Relaxed structures: amorphous Si73Ba27 oxynitride with 22% N

A learned potential made each cell by melting and quenching, and DFT then relaxed it at 0 K.

A cell of the glass, with its volume free (Ba11N14O48Si29), relaxed in r2SCAN+rVV10:
102
Lattice="11.4338 0 0 0 11.4338 0 0 0 11.4338" pbc="T T T"
O 11.206 10.674 0.029
N 4.164 5.144 0.178
Si 9.096 6.992 0.168
O 9.448 5.452 0.314
Si 9.875 9.812 0.294
Si 1.397 10.55 0.364
O 10.229 8.181 0.506
O 4.378 0.472 0.574
O 1.531 4.549 1.062
N 5.329 2.899 1.233
O 7.86 7.473 1.166
Ba 6.585 10.109 1.208
Ba 8.279 3.349 1.523
O 9.116 10.318 1.587
Si 4.91 4.563 1.663
Si 4.516 1.541 1.819
O 10.719 1.766 1.785
O 6.394 5.337 1.752
N 1.877 10.16 1.946
Ba 3.315 7.635 1.977
Si 6.914 6.802 2.384
O 3.148 1.988 2.6
O 5.721 7.874 2.594
O 5.51 0.669 2.8
O 4.144 4.828 3.034
Si 10.621 1.102 3.225
Ba 9.815 8.53 3.308
Ba 0.641 4.642 3.454
Si 1.539 10.585 3.502
O 11.414 11.143 3.625
N 7.869 6.668 3.736
N 9.02 1.129 3.861
O 1.713 6.969 3.872
O 7.619 10.057 3.874
N 8.795 3.984 4.122
Si 2.962 1.95 4.241
O 11.048 2.328 4.309
O 2.417 0.362 4.355
Si 5.434 0.627 4.436
Si 8.115 11.371 4.642
O 4.518 1.917 4.812
Si 9.437 2.604 4.753
Si 8.466 5.507 4.806
N 2.072 9.506 4.841
O 4.683 10.665 4.78
O 6.837 0.856 5.123
N 2.189 3.099 5.112
O 10.043 6.148 5.172
Si 1.91 7.79 5.213
Ba 6.513 8.362 5.589
Si 3.236 10.564 5.627
Ba 4.763 4.559 5.795
O 9.911 8.586 6.005
O 8.786 10.907 6.036
O 7.487 5.493 6.13
O 3.28 7.306 6.118
O 0.719 7.458 6.245
O 9.429 2.464 6.407
Si 10.568 7.094 6.426
Si 1.565 2.843 6.64
O 3.153 0.412 6.749
O 0.283 3.896 6.929
N 3.888 9.667 7.015
Si 9.319 9.723 7.049
O 0.549 1.573 7.153
Si 10.715 2.654 7.42
Si 3.641 8.105 7.537
O 5.775 0.344 7.616
O 2.763 2.947 7.742
O 10.203 6.579 7.846
Si 4.35 11.176 7.792
N 8.013 9.07 7.859
O 10.296 10.518 8.013
O 5.057 7.656 8.2
Ba 1.16 10.619 8.463
Ba 8.007 0.707 8.629
Ba 8.428 5.158 8.612
O 2.433 7.984 8.63
N 4.52 4.735 8.741
O 10.08 2.704 8.881
Si 3.464 3.5 9.104
O 3.855 11.108 9.354
Si 8.11 8.824 9.478
Si 5.418 7.868 9.834
O 2.19 4.064 10.02
N 4.222 2.243 10.082
O 6.183 6.442 10.131
O 8.67 7.392 10.06
O 6.572 8.991 10.067
Si 5.241 5.121 10.199
Si 2.595 7.985 10.286
O 8.878 9.959 10.42
O 6.398 3.943 10.502
Si 3.524 0.731 10.582
N 4.146 8.212 10.799
O 1.664 9.201 10.829
O 6.892 1.406 10.937
O 1.96 6.602 10.892
N 1.924 0.507 10.955
Si 5.731 2.501 10.971
Ba 0.227 2.574 11.074
Si 2.44 5.085 11.308

A cell of the glass, with its volume free (Ba11N14O50Si30), relaxed in r2SCAN+rVV10:
105
Lattice="11.719 0 0 0 11.719 0 0 0 11.719" pbc="T T T"
Si 5.518 6.659 0.039
N 10.86 7.19 0.021
Si 11.374 8.744 0.051
Ba 10.587 0.983 0.218
O 4.59 3.06 0.156
Si 11.557 5.723 0.222
O 10.238 9.932 0.22
O 2.582 10.058 0.204
O 5.301 8.242 0.28
O 1.513 5.753 0.356
Si 6.085 9.708 0.482
Ba 3.236 1.083 0.642
O 7.66 9.313 0.826
O 6.125 5.848 1.28
Si 9.042 10.039 1.416
O 0.634 8.903 1.472
O 0.423 2.498 1.582
Ba 6.902 3.427 1.567
O 11.155 5.067 1.694
Si 2.018 9.708 1.674
N 5.283 10.581 1.685
O 8.779 11.601 1.65
O 9.536 2.976 2.093
Si 11.153 3.517 2.259
Ba 8.062 7.064 2.431
O 3.166 8.799 2.361
O 1.704 11.17 2.39
O 9.561 9.111 2.62
Si 4.724 9.43 2.761
O 5.321 2.328 3.004
N 5.787 8.162 3.223
O 2.853 1.644 3.306
Ba 3.913 6.211 3.26
Si 1.748 0.523 3.649
O 8.375 4.744 3.682
Si 9.214 3.358 3.751
Ba 11.406 7.701 3.823
Ba 6.776 0.126 3.919
O 0.296 1.102 4.045
N 10.95 3.608 4.001
Si 4.202 2.258 4.135
N 4.437 9.947 4.402
O 3.694 3.79 4.611
N 8.52 2.237 4.748
O 1.711 8.931 4.829
Si 5.537 8.589 4.864
Si 11.7 2.444 4.984
O 2.194 11.459 4.967
O 1.982 5.703 5.186
Si 2.929 9.985 5.185
O 4.651 1.389 5.376
O 1.403 2.997 5.554
Si 2.444 4.244 5.598
O 4.708 7.412 5.604
O 9.807 8.814 5.591
N 6.902 9.17 5.759
N 8.945 11.39 5.868
Si 9.132 1.321 6.016
Si 8.592 9.771 6.103
N 10.818 1.867 6.333
Ba 11.659 10.578 6.38
Ba 8.263 4.736 6.457
O 3.116 9.973 6.764
O 2.967 4.192 7.176
Ba 2.739 7.601 7.193
O 7.118 6.952 7.414
Si 6.914 8.595 7.396
O 8.403 1.936 7.453
Ba 3.583 0.717 7.563
O 8.294 9.406 7.741
O 1.112 0.64 7.752
Si 11.651 1.678 7.855
O 9.931 4.809 8.231
O 4.435 5.968 8.448
O 5.721 11.08 8.377
O 0.411 3.099 8.539
O 6.772 4.911 8.505
N 5.609 8.391 8.504
Si 3.618 4.59 8.571
Si 6.005 6.614 8.649
O 10.473 0.888 8.765
Si 8.981 1.552 8.914
O 4.427 3.349 9.161
Si 4.989 9.776 9.288
N 3.343 9.941 9.425
O 7.968 0.539 9.691
Si 9.935 4.368 9.734
O 2.331 4.941 9.679
Si 6.433 11.711 9.736
O 9.353 2.781 9.919
Si 0.965 3.574 10.003
O 5.483 1.272 10.131
Si 7.251 4.971 10.051
N 6.394 6.4 10.345
O 2.406 7.602 10.319
Si 5.263 2.845 10.478
Si 2.278 9.29 10.475
O 0.617 9.359 10.53
O 6.743 3.522 10.62
O 8.758 5.12 10.616
N 6.004 10.363 10.637
O 1.733 2.419 10.712
N 11.401 4.509 10.662
Si 2.574 6.143 10.951
O 4.021 5.981 11.571

A cell of the glass, with its volume free (Ba11N14O50Si30), relaxed in r2SCAN+rVV10:
105
Lattice="11.6634 0 0 0 11.6634 0 0 0 11.6634" pbc="T T T"
O 8.2 1.559 0.051
O 2.173 1.21 0.222
Si 9.744 1.464 0.834
O 1.563 8.143 0.832
Si 10.648 5.624 0.906
O 4.351 11.412 0.882
N 9.037 5.15 1.129
O 6.264 7.131 1.101
O 10.826 7.219 1.063
Si 0.016 8.589 1.058
O 2.555 3.544 1.191
Ba 6.306 2.942 1.297
N 9.979 11.622 1.442
O 4.473 5.169 1.63
N 9.604 2.55 2.218
Si 5.531 6.319 2.243
Si 3.367 4.186 2.4
Ba 8.455 8.545 2.383
Si 9.603 4.264 2.461
N 11.215 5.015 2.475
N 11.468 9.382 2.519
Si 4.358 11.116 2.499
O 4.31 9.518 2.627
Si 10.809 11.028 2.718
O 6.611 5.379 3.042
O 3.104 0.24 3.116
O 5.808 11.562 3.075
O 2.306 5.083 3.175
O 0.437 0.218 3.304
O 4.233 3.181 3.321
O 4.603 7.087 3.348
Si 0.76 5.547 3.545
O 1.09 7.209 3.481
O 7.356 1.735 3.561
Si 8.852 2.343 3.749
Si 4.985 8.648 3.842
Si 0.771 8.775 3.796
O 6.571 8.731 3.875
N 8.727 4.068 3.99
O 1.956 9.84 4.077
N 9.768 10.598 4.06
Si 1.822 11.512 4.071
Si 6.379 0.685 4.423
Si 7.218 4.833 4.467
Si 4.704 2.887 4.939
O 9.527 1.53 5.008
O 6.13 3.77 5.039
O 0.589 5.155 5.078
O 9.227 8.159 5.186
O 0.01 8.772 5.233
N 5.126 1.318 5.281
O 4.355 8.907 5.287
Si 10.186 9.428 5.295
O 7.504 11.514 5.338
Si 9.169 11.611 5.314
O 1.947 0.498 5.519
Ba 3.043 6.428 5.486
O 7.484 5.866 5.628
O 3.684 3.699 5.899
Ba 10.014 5.785 6.058
Ba 6.978 8.327 6.445
N 9.998 10.677 6.539
O 4.973 6.636 7.014
Ba 3.586 10.718 6.954
Ba 1.857 2.443 7.28
Ba 5.681 4.265 7.785
O 2.715 7.764 7.864
N 0.891 9.965 7.887
O 8.903 6.982 8.007
Si 10.972 10.571 8.035
O 11.619 7.369 8.073
O 4.276 2.032 8.319
Si 4.378 7.409 8.316
Si 1.255 8.428 8.396
O 5.118 8.837 8.515
O 11.049 0.448 8.697
Si 10.12 7.739 8.695
O 11.076 3.146 8.976
N 10 9.466 9
O 8.786 1.629 9.134
Si 10.376 1.707 9.472
O 4.574 6.267 9.458
Si 4.707 1.594 9.795
O 6.312 1.104 9.914
O 1.477 8.198 10.01
O 3.914 0.108 10.06
Si 7.641 2.033 10.222
O 7.225 3.581 10.198
N 1.697 3.387 10.304
O 9.977 7.391 10.305
Si 0.052 3.446 10.557
Ba 7.608 6.145 10.723
Si 9.764 9.047 10.66
Ba 5.891 9.76 10.831
N 10.713 2.104 11.144
N 4.353 2.636 11.067
Ba 2.797 5.835 11.104
O 3.841 8.381 11.215
Si 2.349 8.846 11.234
O 11.392 4.929 11.268
Si 2.713 2.693 11.437
O 8.331 9.116 11.355
O 2.092 10.421 11.377
O 11.046 9.488 11.545
Si 3.103 11.648 11.487

A cell of the glass, with its volume free (Ba11N14O50Si30), relaxed in r2SCAN+rVV10:
105
Lattice="11.5829 0 0 0 11.5829 0 0 0 11.5829" pbc="T T T"
Ba 3.788 9.852 0.007
O 6.171 10.9 0.034
O 1.43 6.841 0.083
Ba 7.318 4.104 0.158
Si 0.497 0.56 0.281
O 1.988 0.038 0.571
O 0.632 2.218 0.633
O 5.846 7.606 0.671
Si 4.741 6.363 0.865
O 10.919 11.273 0.945
Si 0.562 3.771 1.007
O 2.049 4.527 1.248
Si 7.429 7.796 1.217
O 6.239 1.739 1.394
O 5.239 4.952 1.445
Si 1.903 6.187 1.487
N 8.072 9.233 1.725
N 3.393 6.847 1.954
N 8.599 4.187 2.285
O 7.425 6.635 2.366
N 11.383 4.008 2.464
O 0.676 6.447 2.482
Ba 10.866 8.924 2.473
O 1.787 9.072 2.559
N 4.398 9.307 2.631
O 9.88 1.737 2.769
Si 3.134 8.299 2.878
Si 6.024 1.248 2.973
Si 9.861 3.353 2.977
Ba 2.412 0.053 3.144
Si 8.458 5.647 3.087
N 6.406 11.216 3.125
Si 7.801 10.089 3.177
O 4.522 1.667 3.338
O 9.938 6.415 3.282
Si 11.294 5.428 3.503
Si 5.406 9.981 3.732
N 9.236 10.676 3.801
Si 10.061 0.522 3.883
Ba 4.934 4.213 3.861
O 7.053 2.16 3.966
O 0.043 0.275 4.272
N 6.784 9.107 4.306
N 10.196 4.128 4.551
O 7.823 5.402 4.604
O 0.829 5.65 4.733
O 2.905 7.804 4.701
O 4.324 10.207 5.033
O 9.471 1.425 5.2
Si 7.903 1.857 5.348
O 0.297 8.227 5.302
Si 1.328 7.055 5.42
Ba 0.613 2.626 5.547
O 3.071 3.232 5.602
Si 8.939 4.63 5.555
Si 3.793 8.852 5.771
Si 6.697 8.672 5.904
O 7.185 0.597 6.019
O 5.143 8.032 6.224
N 8.002 3.334 6.299
O 7.827 7.608 6.281
Ba 10.924 10.293 6.526
O 5.322 3.945 6.606
O 9.397 5.611 6.792
O 1.909 6.49 6.836
O 2.749 9.267 6.898
Si 3.833 3.327 6.98
O 6.749 9.83 7.057
Si 6.779 4.003 7.312
Si 7.452 11.269 7.351
Si 8.297 6.634 7.493
O 0.455 4.2 7.55
O 0.285 1.135 7.683
O 6.991 5.571 7.671
O 4.169 1.997 7.832
Si 1.624 5.225 7.845
O 8.93 11.14 7.925
O 3.1 4.428 8.004
O 6.537 0.52 8.385
Si 2.831 9.78 8.497
O 6.77 3.208 8.727
O 1.326 10.519 8.677
N 4.035 10.868 8.827
N 8.529 7.495 8.874
Si 1.033 0.537 8.957
Ba 10.146 3.003 8.95
Si 3.968 0.897 9.073
Ba 5.403 7.561 9.117
O 1.386 5.839 9.331
Si 6.597 1.733 9.42
O 3.057 8.49 9.408
O 2.382 1.347 9.458
O 9.016 5.029 10.059
O 0.022 0.674 10.247
Si 9.113 6.635 10.18
N 5.077 1.576 10.299
O 10.725 6.996 10.447
Si 0.456 6.097 10.614
N 7.654 1.524 10.704
Ba 3.377 3.74 10.658
O 4.28 6.096 10.918
Ba 8.881 10.611 10.869
O 0.093 4.57 11.205
O 8.324 7.185 11.54
Si 6.267 0.894 11.557

A cell of the glass, with its volume free (Ba11N14O48Si29), relaxed in r2SCAN+rVV10:
102
Lattice="11.3719 0 0 0 11.3719 0 0 0 11.3719" pbc="T T T"
O 6.123 0.526 0.353
O 3.933 7.679 0.357
Ba 8.431 1.56 0.531
Ba 0.826 2.178 0.552
O 10.268 11.129 0.638
N 2.079 9.591 0.656
N 5.327 3.212 0.81
O 1.331 4.77 0.862
Si 0.894 8.261 1.089
Si 5.285 1.442 1.341
O 9.927 5.85 1.337
O 6.248 8.611 1.301
Si 9.449 7.45 1.367
Si 4.745 8.009 1.765
N 10.711 8.63 1.819
N 3.7 0.793 1.856
Si 9.978 10.162 1.88
Si 2.951 10.499 1.884
O 9.94 3.204 2.008
O 1.562 7.199 2.144
O 8.326 10.01 2.066
Si 1.392 5.578 2.23
Si 5.76 3.646 2.45
Si 10.108 4.709 2.528
Si 7.306 8.787 2.541
N 4.138 9.473 2.509
O 6.84 4.848 2.606
N 8.246 7.368 2.622
N 6.259 1.973 2.752
O 4.883 6.812 2.759
O 2.037 2.648 3.004
N 1.784 11.143 3.026
O 2.684 5.199 3.141
O 0.164 5.07 3.206
Si 2.736 1.177 3.306
O 10.414 10.936 3.278
Si 7.709 5.956 3.441
N 4.632 3.502 3.735
Si 2.978 3.775 3.806
O 9.048 5.031 3.759
N 6.464 9.02 3.999
Si 4.957 9.917 4.007
O 5.47 0.071 4.134
Si 0.479 10.857 4.074
Ba 8.797 1.758 4.182
Si 5.254 1.747 4.254
N 3.484 1.457 4.852
O 7.094 6.473 4.87
O 0.451 0.833 4.951
Ba 3.559 6.97 4.97
O 0.543 9.568 5.005
O 3.954 9.481 5.156
O 6.322 2.145 5.449
O 2.382 3.838 5.36
O 0.835 6.965 5.395
Si 6.948 8.093 5.357
O 8.43 8.631 5.811
O 10.319 2.586 6.021
Si 2.817 2.426 6.15
Si 0.579 8.361 6.08
Si 11.358 1.436 6.399
Ba 11.242 4.897 6.503
O 8.085 0.635 6.559
O 5.952 8.068 6.594
Si 6.778 1.605 6.926
N 1.463 1.918 7.122
O 10.668 8.476 7.103
O 1.824 8.625 7.145
O 10.607 0.226 7.226
O 3.982 2.848 7.204
Si 9.047 8.535 7.312
O 7.366 3.008 7.599
Ba 4.229 9.964 7.586
Si 9.069 0.236 7.833
Ba 6.281 5.799 7.849
O 3.651 6.731 7.813
N 5.692 0.813 7.878
O 8.533 7.308 8.18
Si 2.245 7.395 8.207
O 8.816 9.978 8.156
Si 4.541 1.864 8.442
O 1.071 6.34 8.454
O 9.568 3.924 8.745
O 3.226 1.012 8.892
Si 1.732 1.752 8.877
Si 8.409 2.843 8.9
N 8.772 1.197 9.156
O 2.504 8.372 9.533
O 4.916 2.927 9.594
O 0.76 0.762 9.663
O 1.77 3.156 9.651
Ba 11.283 9.865 9.755
Ba 10.219 6.04 9.941
O 7.457 3.301 10.248
Ba 2.993 5.263 10.349
O 5.689 5.287 10.303
O 4.436 9.871 10.348
Ba 6.969 9.799 10.452
Si 5.889 3.742 10.627
Si 3.276 8.931 10.864
O 0.562 7.581 11.072
O 8.894 7.913 11.315

A cell of the glass, with its volume free (Ba11N14O50Si30), relaxed in r2SCAN+rVV10:
105
Lattice="11.5854 0 0 0 11.5854 0 0 0 11.5854" pbc="T T T"
O 7.239 0.093 0.004
O 7.686 2.627 0.022
Ba 3.606 3.773 0.245
Si 6.427 1.512 0.313
Si 0.043 3.889 0.26
N 10.004 7.761 0.356
O 4.565 8.163 0.485
O 7.657 9.177 0.539
Si 11.472 6.879 0.981
O 3.979 10.76 1.01
O 0.932 2.748 1.101
N 11.48 5.257 1.134
O 9.835 1.386 1.178
Si 8.733 8.253 1.316
Si 2.417 11.165 1.348
O 4.768 5.592 1.463
Si 4.315 7.1 1.714
O 6.128 1.528 1.883
O 1.753 9.822 1.91
O 7.966 6.946 2.014
O 2.717 7.264 2.05
O 2.172 0.796 2.417
N 0.187 7.753 2.515
Si 1.305 2.207 2.559
O 9.353 9.075 2.603
Si 1.762 8.398 2.732
Si 9.885 1.717 2.788
O 5.113 7.693 2.98
Ba 6.436 3.7 3.051
O 8.974 2.977 3.164
Ba 7.316 11.039 3.182
O 11.469 2.109 3.332
O 2.365 3.248 3.261
O 9.669 0.323 3.502
Si 10.482 8.251 3.496
Si 8.042 6.832 3.692
O 9.659 6.914 3.989
O 2.152 8.734 4.238
O 7.267 8.128 4.288
O 7.598 5.489 4.423
Si 5.595 8.259 4.403
O 5.359 9.843 4.537
O 4.499 2.425 4.659
Si 2.899 2.885 4.792
O 10.787 9.045 4.874
Ba 10.002 4.312 5.155
Ba 3.172 10.936 5.235
O 1.99 1.705 5.344
Ba 11.169 0.325 5.49
O 7.985 11.433 5.624
O 6.958 2.27 5.687
O 2.915 4.281 5.688
O 5.104 7.413 5.667
Si 5.369 2.118 6.099
Ba 2.423 7.103 6.082
O 9.51 2.073 6.209
Si 8.131 1.261 6.336
Si 10.469 8.629 6.468
O 5.024 0.616 6.568
O 11.074 7.081 6.697
Ba 6.696 5.805 7.027
N 8.926 8.815 7.025
Ba 6.367 9.954 7.047
N 5.017 3.284 7.208
O 0.046 9.608 7.159
Si 3.581 4.091 7.258
O 3.654 9.592 7.468
O 3.98 5.666 7.692
O 9.382 5.366 7.869
O 7.838 0.892 7.981
O 10.246 11.451 8.12
Si 10.598 6.367 8.172
N 2.412 3.469 8.268
Si 0.005 10.589 8.497
O 1.91 7.98 8.685
Si 8.668 8.533 8.657
N 1.429 11.428 8.733
Ba 3.796 1.161 8.842
N 0.471 5.754 8.85
Si 3.307 8.861 8.829
Si 8.896 0.132 8.979
O 7.394 7.612 8.993
Si 1.589 4.486 9.246
O 4.425 7.709 9.184
N 10.111 7.686 9.231
Si 4.243 6.086 9.307
N 8.292 10.15 9.537
Si 1.471 6.842 9.8
O 5.506 5.315 9.874
N 2.723 5.702 10.039
N 11.538 9.898 10.115
O 9.334 1.118 10.18
Si 1.547 10.679 10.244
N 3.052 9.767 10.277
O 1.019 3.705 10.54
Ba 7.994 5.599 10.557
Si 10.932 8.369 10.577
O 5.668 9.97 10.567
Si 7.244 10.209 10.909
O 5.177 1.856 10.97
O 10.146 3.433 11.246
N 0.735 7.505 11.155
Si 9.24 2.101 11.449
Si 4.312 9.622 11.426
O 1.696 0.056 11.566
